Relaxed point defects in MgSiCu2Te4 (I-42m)

Each is one defect in a periodic cell, named by the atoms that it adds and removes. Nearby atoms may have rearranged, and its site needn't be the most stable one. Unless it was free, the lattice is the bulk crystal's, which may come from another functional.

Cu in place of one Te atom (Cu13Mg6Si6Te23, charge -1), loosely relaxed in r2SCAN:
48
Lattice="3.068 -9.2041 -5.905 3.068 9.2041 -5.905 9.2041 -3.068 5.905" pbc="T T T"
Cu 6.142 -2.997 -8.984
Cu 8.532 0.434 -8.605
Cu 6.688 2.183 -8.563
Te 4.725 -4.626 -7.638
Te 7.496 -1.51 -7.364
Te 4.644 1.328 -7.345
Si 6.06 -6.195 -6.141
Mg 3.063 3.128 -5.854
Mg 9.255 -3.092 -5.843
Si 6.081 -0.09 -5.799
Mg 3.482 -8.787 -5.336
Te 7.502 -4.753 -4.451
Te 13.741 -4.58 -4.398
Te 7.607 1.39 -4.352
Te 4.781 4.782 -4.375
Cu 5.215 -7.144 -4.347
Te 4.639 -1.501 -4.268
Te 10.88 -1.409 -4.305
Cu 9.123 -6.139 -3.028
Cu 6.145 -3.146 -2.966
Cu 6.251 3.142 -3.042
Cu 12.237 -3.128 -2.908
Cu 3.038 0.014 -2.944
Cu 9.226 -0.007 -2.914
Te 4.575 1.712 -1.742
Te 7.735 -7.833 -1.634
Te 4.431 -4.575 -1.642
Te 10.571 -4.553 -1.567
Te 7.753 -1.669 -1.566
Te 10.664 1.694 -1.584
Te 7.841 4.567 -1.605
Te 10.774 -10.609 -1.401
Te 1.624 -1.487 -1.392
Mg 6.15 -6.133 -0.055
Si 9.24 -9.158 0.03
Mg 12.254 -6.223 -0.018
Si 9.194 -3.078 0.002
Si 3.157 -2.996 -0.021
Mg 6.082 0.048 -0.046
Si 9.255 3.143 -0.024
Te 7.771 1.695 1.495
Te 7.769 -4.469 1.599
Te 10.599 -1.622 1.567
Te 4.389 -1.46 1.642
Te 10.741 -7.881 1.667
Cu 9.149 0.049 2.928
Cu 9.341 -6.08 2.971
Cu 6.182 -2.876 2.97

Cu in place of one Te atom (Cu13Mg6Si6Te23, charge -3), loosely relaxed in r2SCAN:
48
Lattice="3.068 -9.2041 -5.905 3.068 9.2041 -5.905 9.2041 -3.068 5.905" pbc="T T T"
Cu 8.707 0.099 -9.039
Cu 5.953 2.551 -9.005
Cu 6.051 -3.043 -8.889
Te 4.751 -4.687 -7.426
Te 7.439 -1.42 -7.432
Te 4.536 1.341 -7.317
Mg 9.402 -2.923 -6.128
Si 6.206 -6.126 -5.77
Mg 3.125 -3.129 -5.806
Si 6.069 -0.029 -5.806
Mg 3.063 3.148 -5.758
Mg 3.55 -8.794 -5.178
Te 7.91 -4.55 -4.562
Te 13.688 -4.624 -4.359
Te 10.864 -1.372 -4.354
Te 4.728 4.826 -4.35
Te 7.563 1.455 -4.344
Te 4.714 -1.47 -4.176
Cu 5.034 -6.979 -4.077
Cu 6.32 -3.193 -3.093
Cu 9.168 -6.146 -2.988
Cu 6.123 3.141 -3
Cu 12.167 -3.132 -2.931
Cu 9.181 0.005 -2.926
Cu 3.05 -0.002 -2.819
Te 4.813 -5.116 -2.212
Te 7.694 -7.846 -1.692
Te 7.897 4.497 -1.681
Te 4.558 1.705 -1.57
Te 10.609 -4.58 -1.482
Te 7.75 -1.669 -1.535
Te 10.659 1.647 -1.547
Te 10.803 -10.683 -1.351
Te 1.493 -1.418 -1.347
Si 3.213 -3.055 -0.199
Mg 6.16 -6.175 -0.124
Si 9.249 -9.146 -0.043
Si 9.215 -3.066 0.024
Si 9.24 3.105 0.009
Mg 6.077 0.021 0.055
Te 7.713 -4.45 1.548
Te 10.631 -1.65 1.622
Te 7.821 1.636 1.584
Te 10.66 -7.824 1.682
Te 4.347 -1.463 1.66
Cu 9.24 -6.008 3.026
Cu 6.181 -2.832 2.959
Cu 9.211 -0.002 3.044

Cu in place of one Te atom (Cu13Mg6Si6Te23, charge -2, atomic moments summing to 0.6 μB), loosely relaxed in r2SCAN:
48
Lattice="3.068 -9.2041 -5.905 3.068 9.2041 -5.905 9.2041 -3.068 5.905" pbc="T T T"
Cu 8.718 0.114 -9.112
Cu 5.928 2.593 -9.001
Cu 6.074 -3.035 -8.894
Te 7.473 -1.404 -7.454
Te 4.793 -4.692 -7.427
Te 4.533 1.334 -7.334
Mg 9.391 -2.933 -6.108
Mg 3.155 -3.101 -5.846
Si 6.091 -0.015 -5.832
Mg 3.03 3.103 -5.772
Si 6.24 -6.076 -5.73
Mg 3.517 -8.816 -5.159
Te 7.9 -4.525 -4.49
Te 13.705 -4.639 -4.367
Te 10.856 -1.366 -4.355
Te 7.575 1.463 -4.363
Te 4.721 4.761 -4.334
Te 4.736 -1.441 -4.201
Cu 4.983 -6.927 -4.081
Cu 9.198 -6.143 -2.975
Cu 6.296 -3.162 -3.04
Cu 12.178 -3.131 -2.968
Cu 6.128 3.097 -2.972
Cu 9.176 0.014 -2.93
Cu 3.072 -0.007 -2.816
Te 4.626 -4.917 -2.087
Te 7.716 -7.856 -1.73
Te 7.88 4.489 -1.662
Te 10.668 1.638 -1.555
Te 10.624 -4.561 -1.493
Te 7.766 -1.653 -1.518
Te 4.549 1.698 -1.52
Te 10.779 -10.664 -1.375
Te 1.556 -1.51 -1.382
Mg 6.149 -6.162 -0.17
Si 9.218 -9.163 -0.057
Si 3.152 -3.11 -0.122
Si 9.22 -3.072 0.032
Si 9.25 3.096 -0.003
Mg 6.108 0.023 0.068
Te 7.718 -4.474 1.539
Te 10.658 -7.825 1.602
Te 4.362 -1.523 1.634
Te 7.844 1.646 1.59
Te 10.618 -1.668 1.655
Cu 9.253 -6.052 2.99
Cu 6.186 -2.878 2.97
Cu 9.225 0.013 3.055

Cu in place of one Mg atom (Cu13Mg5Si6Te24, charge -1), relaxed in r2SCAN:
48
Lattice="3.068 -9.2041 -5.905 3.068 9.2041 -5.905 9.2041 -3.068 5.905" pbc="T T T"
Cu 6.092 -3.03 -8.886
Te 4.71 -4.712 -7.482
Te 7.554 -1.424 -7.47
Te 4.704 1.422 -7.475
Si 6.08 -6.185 -5.894
Mg 9.191 -3.086 -5.902
Si 6.127 -0.001 -5.905
Mg 3.072 3.08 -5.906
Te 4.601 -7.663 -4.432
Te 13.8 -4.606 -4.424
Te 7.528 -4.744 -4.332
Te 4.695 -1.416 -4.324
Te 10.846 -1.424 -4.341
Te 7.557 1.438 -4.344
Te 4.71 4.737 -4.333
Cu 6.104 -9.176 -2.995
Cu 3.087 -6.172 -2.999
Cu 9.203 -6.148 -2.966
Cu 12.299 -3.095 -2.992
Cu 9.202 0.015 -2.963
Cu 6.131 -3.076 -2.949
Cu 3.025 -0.028 -2.916
Cu 6.131 3.077 -2.947
Te 7.798 -7.818 -1.591
Te 4.453 -4.483 -1.587
Te 10.637 -4.498 -1.589
Te 7.785 -1.644 -1.574
Te 4.484 1.641 -1.565
Te 10.635 1.655 -1.572
Te 7.792 4.498 -1.571
Te 10.728 -10.733 -1.485
Te 1.541 -1.554 -1.481
Si 9.246 -9.257 -0.03
Mg 6.141 -6.136 -0.05
Mg 12.27 -6.149 -0.004
Si 9.22 -3.072 -0.011
Si 3.032 -3.021 -0.024
Mg 6.153 0.021 0.011
Si 9.261 3.119 0.015
Te 7.782 -4.495 1.545
Te 10.621 -7.785 1.571
Te 4.5 -1.637 1.573
Te 10.628 -1.64 1.566
Te 7.825 1.668 1.573
Cu 9.238 -6.109 2.967
Cu 6.168 -3.037 2.959
Cu 9.177 -0.03 2.988
Cu 9.203 -3.074 5.898

Cu in place of one Si atom (Cu13Mg6Si5Te24, charge -3), relaxed in r2SCAN:
48
Lattice="3.068 -9.2041 -5.905 3.068 9.2041 -5.905 9.2041 -3.068 5.905" pbc="T T T"
Mg 6.121 -0.007 -11.697
Cu 6.201 -3.069 -8.866
Cu 9.215 -0.078 -8.885
Cu 6.043 3.069 -8.877
Te 4.712 -4.695 -7.478
Te 7.561 -1.419 -7.506
Te 4.7 1.419 -7.494
Mg 9.126 -2.994 -6.008
Mg 3.158 3.002 -5.977
Si 6.133 -6.134 -5.908
Cu 6.131 -0.008 -5.898
Si 12.239 0.016 -5.916
Si 6.145 6.089 -5.905
Mg 3.131 -2.989 -5.85
Mg 9.134 2.988 -5.808
Te 10.796 -1.397 -4.382
Te 4.726 -7.536 -4.295
Te 7.557 -4.685 -4.346
Te 13.665 -4.721 -4.252
Te 4.698 -1.434 -4.31
Te 7.558 1.409 -4.312
Te 4.739 4.676 -4.338
Cu 9.191 -6.128 -2.964
Cu 12.246 -2.975 -2.96
Cu 6.07 -3.074 -2.938
Cu 3.055 -0.07 -2.943
Cu 9.207 0.066 -2.947
Cu 6.214 3.059 -2.943
Cu 12.271 3.062 -2.934
Te 7.757 -7.778 -1.596
Te 4.481 -4.551 -1.553
Te 10.634 -4.483 -1.578
Te 7.813 -1.674 -1.618
Te 4.469 1.661 -1.612
Te 10.644 -10.636 -1.536
Te 1.605 -1.647 -1.49
Te 10.657 1.637 -1.506
Te 7.789 4.518 -1.522
Mg 6.151 -0.002 -0.122
Si 9.216 -3.068 0.002
Si 9.226 3.086 0.013
Te 10.611 -7.738 1.51
Te 4.547 -1.649 1.498
Te 7.76 1.631 1.539
Te 7.78 -4.501 1.563
Te 10.646 -1.648 1.578
Cu 6.143 -3.067 2.954
Cu 9.212 -0.005 2.95

Cu in place of one Si atom (Cu13Mg6Si5Te24, charge -2, atomic moments summing to 0.8 μB), relaxed in r2SCAN:
48
Lattice="3.068 -9.2041 -5.905 3.068 9.2041 -5.905 9.2041 -3.068 5.905" pbc="T T T"
Mg 6.118 0 -11.71
Cu 6.193 -3.064 -8.872
Cu 9.209 -0.065 -8.894
Cu 6.051 3.065 -8.88
Te 4.714 -4.696 -7.484
Te 7.54 -1.395 -7.528
Te 4.725 1.395 -7.519
Mg 9.117 -2.984 -5.991
Mg 3.165 2.987 -5.96
Si 6.14 -6.126 -5.918
Mg 3.123 -3.007 -5.855
Cu 6.133 -0.006 -5.881
Si 6.142 6.101 -5.897
Mg 9.162 3.008 -5.818
Te 10.797 -1.392 -4.371
Te 4.731 -7.526 -4.313
Te 7.552 -4.676 -4.347
Te 13.655 -4.728 -4.273
Te 4.695 -1.439 -4.317
Te 7.573 1.424 -4.319
Te 4.739 4.676 -4.327
Cu 9.189 -6.123 -2.971
Cu 12.245 -2.989 -2.957
Cu 6.059 -3.086 -2.93
Cu 3.054 -0.077 -2.93
Cu 9.203 0.059 -2.935
Cu 6.212 3.063 -2.933
Cu 12.269 3.06 -2.929
Te 7.764 -7.777 -1.596
Te 10.631 -4.489 -1.576
Te 7.804 -1.68 -1.615
Te 4.471 1.657 -1.613
Te 10.644 -10.629 -1.543
Te 4.471 -4.549 -1.543
Te 1.603 -1.65 -1.491
Te 10.659 1.629 -1.51
Te 7.784 4.523 -1.525
Mg 6.148 -0.003 -0.111
Si 9.18 -9.188 -0.012
Si 9.216 -3.07 0.002
Si 9.213 3.073 0.009
Te 10.61 -7.744 1.526
Te 4.543 -1.646 1.518
Te 7.759 1.63 1.543
Te 7.79 -4.493 1.571
Te 10.656 -1.658 1.576
Cu 9.218 -0.007 2.941
Cu 6.146 -3.067 2.956

Mg in place of one Te atom (Cu12Mg7Si6Te23, charge +2), relaxed in r2SCAN:
48
Lattice="3.068 -9.2041 -5.905 3.068 9.2041 -5.905 9.2041 -3.068 5.905" pbc="T T T"
Cu 6.114 -3.089 -8.903
Cu 9.485 -0.213 -8.515
Cu 5.879 3.352 -8.508
Te 7.501 -1.357 -7.567
Te 4.732 1.373 -7.547
Te 4.774 -4.709 -7.41
Mg 9.246 -3.003 -5.979
Mg 3.16 -2.992 -5.939
Si 6.18 0.058 -5.867
Mg 3.115 3.108 -5.942
Si 6.124 6.151 -5.867
Mg 9.238 3.102 -5.776
Si 6.067 -6.184 -5.728
Te 13.705 -4.723 -4.392
Te 7.613 -4.629 -4.391
Te 4.766 -1.365 -4.316
Te 10.862 -1.382 -4.34
Te 7.563 1.468 -4.273
Te 4.739 4.716 -4.311
Mg 4.791 -7.451 -3.646
Cu 9.221 -6.046 -3.012
Cu 12.255 -3.093 -3.038
Cu 6.213 -3.036 -2.981
Cu 9.235 0.04 -2.952
Cu 3.166 0.103 -2.952
Cu 6.132 3.105 -2.885
Te 10.665 -4.469 -1.575
Te 7.839 -1.617 -1.567
Te 10.647 1.692 -1.557
Te 7.847 4.513 -1.563
Te 10.754 -10.525 -1.519
Te 7.838 -7.649 -1.522
Te 4.611 -4.456 -1.533
Te 1.768 -1.533 -1.524
Te 4.487 1.716 -1.471
Mg 11.307 5.15 -1.12
Si 9.247 -9.202 0.025
Si 9.309 -2.987 -0.009
Mg 6.172 0.03 -0.045
Si 9.157 3.019 0.066
Te 10.672 -7.697 1.555
Te 7.874 -4.411 1.597
Te 4.549 -1.632 1.574
Te 10.712 -1.581 1.583
Te 7.758 1.619 1.613
Cu 9.309 0.072 2.948
Cu 9.295 -6.049 3.045
Cu 6.238 -2.986 3.028

Mg in place of one Te atom (Cu12Mg7Si6Te23, charge -2), loosely relaxed in r2SCAN:
48
Lattice="3.068 -9.2041 -5.905 3.068 9.2041 -5.905 9.2041 -3.068 5.905" pbc="T T T"
Mg 6.126 0.516 -11.172
Cu 5.93 2.455 -9.282
Cu 6.036 -3.158 -8.935
Cu 9.362 -0.34 -8.431
Te 7.381 -1.469 -7.479
Te 4.749 -4.781 -7.422
Te 4.558 1.361 -7.377
Mg 9.356 -2.938 -6.118
Si 6.29 -6.211 -5.867
Mg 3.107 -3.156 -5.86
Si 6.031 -0.023 -5.83
Mg 3.058 3.161 -5.833
Te 7.823 -4.566 -4.582
Te 10.861 -1.395 -4.371
Te 7.566 1.393 -4.362
Te 4.75 4.839 -4.422
Te 13.638 -4.711 -4.334
Te 4.661 -1.49 -4.219
Mg 5.268 -7.319 -3.722
Cu 9.176 -6.119 -3.09
Cu 6.194 -3.282 -3.086
Cu 6.162 3.151 -3.093
Cu 12.177 -3.138 -2.93
Cu 2.977 -0.002 -2.886
Cu 9.18 -0.043 -2.932
Te 4.615 -5.058 -2.067
Te 4.582 1.689 -1.705
Te 7.854 4.503 -1.693
Te 7.698 -7.667 -1.616
Te 7.727 -1.74 -1.613
Te 10.618 1.665 -1.589
Te 10.703 -10.644 -1.482
Te 10.596 -4.593 -1.53
Te 1.352 -1.237 -1.311
Si 3.068 -2.936 -0.309
Mg 6.058 -6.096 -0.053
Mg 6.114 0.013 -0.075
Si 9.239 -9.149 -0.035
Si 9.189 -3.092 -0.02
Si 9.189 3.089 -0.021
Te 7.719 -4.463 1.54
Te 10.606 -1.637 1.528
Te 4.435 -1.519 1.546
Te 7.776 1.604 1.523
Te 10.623 -7.794 1.664
Cu 6.154 -2.911 2.905
Cu 9.209 -0.011 2.966
Cu 9.237 -5.957 3.06

Mg in place of one Te atom (Cu12Mg7Si6Te23, charge -4), loosely relaxed in r2SCAN:
48
Lattice="3.068 -9.2041 -5.905 3.068 9.2041 -5.905 9.2041 -3.068 5.905" pbc="T T T"
Mg 6.055 0.66 -11.202
Cu 5.998 2.452 -9.17
Cu 6 -3.171 -8.982
Cu 9.224 -0.511 -8.641
Te 7.316 -1.518 -7.455
Te 4.695 -4.735 -7.426
Te 4.533 1.34 -7.361
Mg 9.454 -2.784 -6.161
Si 6.273 -6.134 -5.871
Si 6.034 -0.011 -5.821
Mg 3.079 -3.174 -5.745
Te 7.855 -4.466 -4.666
Te 13.636 -4.682 -4.364
Te 7.62 1.412 -4.406
Te 4.713 4.793 -4.44
Te 10.894 -1.415 -4.276
Te 4.672 -1.458 -4.18
Mg 5.304 -7.349 -3.768
Cu 9.137 -6.08 -3.19
Cu 6.227 -3.265 -3.094
Cu 6.173 3.127 -3.115
Cu 12.145 -3.214 -2.877
Cu 9.171 -0.053 -2.92
Cu 2.974 0.025 -2.854
Te 7.572 -7.807 -2.053
Te 4.715 -5.082 -2.044
Te 4.589 1.702 -1.675
Te 7.841 4.507 -1.692
Te 7.713 -1.723 -1.56
Te 10.626 1.675 -1.591
Te 10.556 -4.672 -1.494
Te 10.571 -10.541 -1.432
Te 1.324 -1.123 -1.238
Si 3.019 -2.977 -0.396
Mg 6.269 -6.253 -0.217
Si 9.189 -3.115 -0.002
Mg 6.066 0.003 -0.005
Si 9.188 3.098 -0.035
Si 9.161 -8.844 0.107
Mg 12.225 0.073 0.061
Te 7.787 -4.575 1.523
Te 4.484 -1.712 1.485
Te 7.789 1.623 1.519
Te 10.583 -1.633 1.558
Te 10.815 -7.718 1.951
Cu 6.247 -3.008 2.909
Cu 9.152 -0.023 3.017
Cu 9.321 -5.935 3.171

Mg in place of one Te atom (Cu12Mg7Si6Te23, charge +1, atomic moments summing to 0.4 μB), relaxed in r2SCAN:
48
Lattice="3.068 -9.2041 -5.905 3.068 9.2041 -5.905 9.2041 -3.068 5.905" pbc="T T T"
Cu 6.116 -3.052 -8.935
Cu 9.381 -0.177 -8.517
Cu 5.932 3.247 -8.497
Te 4.763 -4.66 -7.473
Te 7.509 -1.434 -7.48
Te 4.682 1.36 -7.456
Mg 3.151 -3.018 -5.924
Mg 9.258 -3.012 -5.922
Si 6.17 0.02 -5.856
Mg 3.12 3.113 -5.896
Si 6.072 -6.17 -5.835
Mg 9.224 3.081 -5.83
Te 7.61 -4.651 -4.399
Te 13.707 -4.691 -4.411
Te 4.754 -1.389 -4.296
Te 10.888 -1.385 -4.312
Te 7.586 1.443 -4.292
Te 4.756 4.754 -4.319
Mg 4.887 -7.376 -3.754
Cu 9.184 -6.082 -2.991
Cu 6.21 -3.06 -2.972
Cu 12.259 -3.107 -3
Cu 3.167 0.11 -2.962
Cu 9.248 0.032 -2.935
Cu 6.185 3.127 -2.945
Te 10.643 -4.496 -1.565
Te 7.831 -1.626 -1.563
Te 4.539 1.743 -1.551
Te 7.855 4.531 -1.571
Te 10.765 -10.518 -1.503
Te 7.825 -7.708 -1.511
Te 4.577 -4.45 -1.518
Te 1.76 -1.497 -1.506
Te 10.659 1.696 -1.542
Mg 11.286 5.155 -1.145
Mg 6.143 0.036 -0.062
Si 3.081 -3.011 0.04
Si 9.297 -3 -0.002
Si 9.27 -9.19 0.054
Si 9.158 3.034 0.066
Te 10.712 -7.729 1.607
Te 7.852 -4.43 1.592
Te 4.529 -1.577 1.603
Te 10.686 -1.582 1.595
Te 7.739 1.626 1.594
Cu 9.285 0.088 2.937
Cu 9.314 -6.044 3.044
Cu 6.24 -2.956 3.016

Mg in place of one Te atom (Cu12Mg7Si6Te23, charge -1, atomic moments summing to 0.5 μB), relaxed in r2SCAN:
48
Lattice="3.068 -9.2041 -5.905 3.068 9.2041 -5.905 9.2041 -3.068 5.905" pbc="T T T"
Mg 6.067 0.584 -11.141
Cu 5.963 2.607 -9.135
Cu 6.044 -3.139 -8.947
Cu 9.351 -0.362 -8.524
Te 4.753 -4.778 -7.474
Te 7.408 -1.491 -7.483
Te 4.561 1.36 -7.384
Mg 9.319 -2.963 -6.029
Si 6.261 -6.222 -5.917
Mg 3.128 -3.129 -5.912
Si 6.072 -0.008 -5.865
Te 7.714 -4.586 -4.513
Te 13.664 -4.702 -4.364
Te 7.611 1.398 -4.401
Te 4.737 4.765 -4.391
Te 4.694 -1.46 -4.275
Te 10.881 -1.397 -4.347
Mg 5.257 -7.3 -3.756
Cu 9.169 -6.125 -3.091
Cu 6.208 3.103 -3.099
Cu 6.133 -3.231 -3.009
Cu 12.199 -3.152 -2.946
Cu 3.028 -0.033 -2.899
Cu 9.191 -0.033 -2.937
Te 4.371 -4.704 -1.806
Te 7.671 -7.698 -1.675
Te 4.592 1.677 -1.723
Te 7.816 4.509 -1.661
Te 10.592 -4.589 -1.555
Te 7.757 -1.732 -1.61
Te 10.63 1.66 -1.594
Te 10.69 -10.642 -1.508
Te 1.463 -1.371 -1.35
Si 3.01 -3.003 -0.152
Mg 6.055 -6.062 -0.108
Mg 6.156 0.032 -0.112
Si 9.224 -9.152 -0.037
Si 9.205 -3.101 -0.016
Si 9.198 3.093 -0.041
Mg 12.216 0.043 0.057
Te 7.75 -4.507 1.532
Te 4.489 -1.589 1.49
Te 7.787 1.625 1.518
Te 10.649 -7.783 1.619
Te 10.61 -1.671 1.567
Cu 6.169 -2.983 2.909
Cu 9.202 -0.007 2.948
Cu 9.269 -6.024 3.03

Mg in place of one Te atom (Cu12Mg7Si6Te23, charge -3, atomic moments summing to 0.6 μB), loosely relaxed in r2SCAN:
48
Lattice="3.068 -9.2041 -5.905 3.068 9.2041 -5.905 9.2041 -3.068 5.905" pbc="T T T"
Mg 6.116 0.574 -11.174
Cu 5.965 2.477 -9.238
Cu 6.009 -3.158 -8.953
Cu 9.301 -0.41 -8.499
Te 7.338 -1.489 -7.465
Te 4.722 -4.757 -7.419
Te 4.546 1.368 -7.381
Mg 9.402 -2.858 -6.154
Si 6.277 -6.175 -5.865
Mg 3.095 -3.155 -5.801
Si 6.027 -0.004 -5.835
Mg 3.038 3.147 -5.83
Te 7.844 -4.521 -4.628
Te 13.631 -4.694 -4.355
Te 7.585 1.414 -4.39
Te 4.725 4.817 -4.422
Te 10.873 -1.404 -4.337
Te 4.672 -1.461 -4.203
Mg 5.307 -7.341 -3.731
Cu 9.15 -6.106 -3.122
Cu 6.218 -3.258 -3.109
Cu 6.154 3.133 -3.103
Cu 12.164 -3.164 -2.904
Cu 2.982 0.007 -2.855
Cu 9.177 -0.036 -2.933
Te 4.629 -5.04 -2.095
Te 7.636 -7.729 -1.777
Te 4.582 1.69 -1.683
Te 7.838 4.491 -1.691
Te 7.726 -1.728 -1.593
Te 10.621 1.661 -1.585
Te 10.675 -10.638 -1.473
Te 10.582 -4.624 -1.517
Te 1.348 -1.219 -1.286
Si 3.066 -2.957 -0.313
Mg 6.113 -6.13 -0.147
Si 9.24 -9.064 0.002
Si 9.193 -3.101 -0.014
Mg 6.095 0.005 -0.042
Si 9.183 3.087 -0.026
Te 7.748 -4.516 1.521
Te 4.469 -1.594 1.548
Te 7.776 1.612 1.53
Te 10.6 -1.645 1.551
Te 10.698 -7.757 1.779
Cu 6.19 -2.977 2.908
Cu 9.186 -0.011 2.986
Cu 9.268 -5.963 3.099

Mg in place of one Cu atom (Cu11Mg7Si6Te24, charge +1), loosely relaxed in r2SCAN:
48
Lattice="3.068 -9.2041 -5.905 3.068 9.2041 -5.905 9.2041 -3.068 5.905" pbc="T T T"
Cu 6.12 -3.057 -8.864
Mg 6.13 3.06 -8.859
Cu 9.209 -0.035 -8.822
Te 4.711 -4.722 -7.497
Te 7.543 -1.428 -7.469
Te 4.605 1.339 -7.372
Si 6.166 -6.121 -5.952
Mg 9.207 -3.071 -5.905
Si 6.157 -0.03 -5.861
Si 12.233 -0.021 -5.947
Si 6.134 6.16 -5.862
Mg 9.261 3.034 -5.83
Te 4.776 -7.664 -4.454
Te 7.556 -4.727 -4.335
Te 13.694 -4.71 -4.344
Te 4.718 -1.437 -4.312
Te 10.844 -1.405 -4.329
Te 7.554 1.425 -4.312
Te 4.72 4.728 -4.313
Cu 9.191 -6.159 -2.972
Cu 12.23 -3.102 -2.996
Cu 6.19 -3.048 -2.975
Cu 3.079 0.002 -2.956
Cu 9.191 6.131 -2.952
Cu 9.207 0.018 -2.948
Cu 6.14 3.078 -2.947
Cu 12.245 3.091 -2.911
Te 10.613 -10.619 -1.59
Te 7.757 -7.779 -1.585
Te 10.587 -4.494 -1.595
Te 1.683 -1.675 -1.596
Te 7.797 -1.629 -1.566
Te 4.506 1.645 -1.588
Te 10.628 1.644 -1.554
Te 7.779 4.493 -1.57
Te 4.604 -4.429 -1.464
Mg 12.304 -6.08 -0.074
Mg 12.234 6.075 -0.092
Si 9.204 -3.066 0
Mg 6.145 0.007 -0.002
Si 9.196 3.071 -0.002
Mg 12.224 0.032 0.071
Te 10.547 -7.683 1.469
Te 7.791 -4.468 1.598
Te 10.618 -1.662 1.597
Te 4.502 -1.633 1.592
Te 7.787 1.649 1.573
Cu 9.2 -0.004 2.944

Si in place of one Te atom (Cu12Mg6Si7Te23, charge -1, atomic moments summing to 0.5 μB), loosely relaxed in r2SCAN:
48
Lattice="3.068 -9.2041 -5.905 3.068 9.2041 -5.905 9.2041 -3.068 5.905" pbc="T T T"
Mg 6.324 0.11 -11.514
Cu 6.124 -3.083 -8.831
Te 7.567 -1.402 -7.506
Te 4.732 1.442 -7.508
Te 4.74 -4.743 -7.429
Mg 3.09 -3.101 -5.898
Mg 9.195 -3.068 -5.937
Si 6.134 0.002 -5.932
Mg 3.078 3.044 -5.905
Si 6.053 -6.233 -5.756
Te 7.581 -4.688 -4.357
Te 10.839 -1.423 -4.351
Te 7.565 1.446 -4.368
Te 13.701 -4.715 -4.313
Te 4.716 -1.406 -4.333
Te 4.709 4.717 -4.337
Si 4.811 -7.432 -4.209
Cu 5.98 -9.124 -3.234
Cu 3.161 -6.238 -3.229
Cu 6.145 -3.082 -2.953
Cu 9.194 0.013 -2.972
Cu 9.178 -6.12 -2.948
Cu 12.266 -3.064 -2.942
Cu 3.074 0.014 -2.923
Cu 6.132 3.069 -2.948
Te 7.738 -7.863 -1.695
Te 4.427 -4.531 -1.68
Te 10.631 -4.501 -1.552
Te 7.779 -1.64 -1.565
Te 10.629 1.639 -1.558
Te 7.801 4.486 -1.576
Te 10.705 -10.676 -1.486
Te 1.626 -1.599 -1.512
Te 4.486 1.673 -1.533
Mg 6.126 -6.161 -0.135
Si 9.196 -9.212 -0.039
Si 3.078 -3.091 -0.03
Si 9.205 -3.07 0.002
Mg 6.118 0.019 -0.003
Si 9.214 3.07 0.013
Te 7.751 -4.514 1.519
Te 10.583 -7.774 1.57
Te 4.493 -1.668 1.568
Te 10.618 -1.645 1.587
Te 7.783 1.654 1.587
Cu 9.193 -6.098 2.979
Cu 6.176 -3.05 2.967
Cu 9.199 0.007 2.991

Si in place of one Cu atom (Cu11Mg6Si7Te24, charge +3), loosely relaxed in r2SCAN:
48
Lattice="3.068 -9.2041 -5.905 3.068 9.2041 -5.905 9.2041 -3.068 5.905" pbc="T T T"
Cu 6.114 -3.061 -8.862
Cu 9.236 -0.021 -8.767
Si 6.129 3.064 -8.844
Te 4.691 -4.713 -7.505
Te 7.555 -1.441 -7.475
Te 4.661 1.418 -7.468
Mg 3.168 -2.983 -5.967
Si 12.261 -0.136 -5.951
Si 6.167 -6.032 -5.938
Mg 9.22 -3.086 -5.914
Si 6.244 -0.006 -5.864
Mg 9.285 2.971 -5.864
Si 6.042 6.161 -5.847
Te 4.72 -7.584 -4.322
Te 7.584 -4.72 -4.306
Te 13.681 -4.733 -4.333
Te 10.812 -1.406 -4.318
Te 4.722 -1.349 -4.339
Te 7.544 1.471 -4.286
Te 4.698 4.699 -4.289
Cu 9.261 -6.132 -2.968
Cu 6.152 -3.054 -3.035
Cu 12.247 -3.069 -3.024
Cu 3.055 0.024 -2.957
Cu 9.204 6.108 -2.969
Cu 9.151 -0.002 -2.943
Cu 6.108 3.069 -2.878
Cu 12.262 3.072 -2.895
Te 10.656 -10.654 -1.626
Te 7.873 -7.788 -1.565
Te 4.529 -4.478 -1.566
Te 10.647 -4.476 -1.577
Te 7.743 -1.667 -1.57
Te 1.656 -1.637 -1.588
Te 10.594 1.637 -1.582
Te 7.782 4.494 -1.574
Te 4.436 1.642 -1.534
Mg 12.184 6.054 -0.054
Si 9.202 -3.072 -0.016
Mg 6.136 0.015 -0.001
Si 9.186 3.066 -0.012
Mg 12.176 0.092 0.062
Te 10.635 -7.769 1.56
Te 7.799 -4.511 1.555
Te 4.482 -1.654 1.569
Te 10.622 -1.665 1.562
Te 7.789 1.641 1.554
Cu 9.214 -0.004 2.904
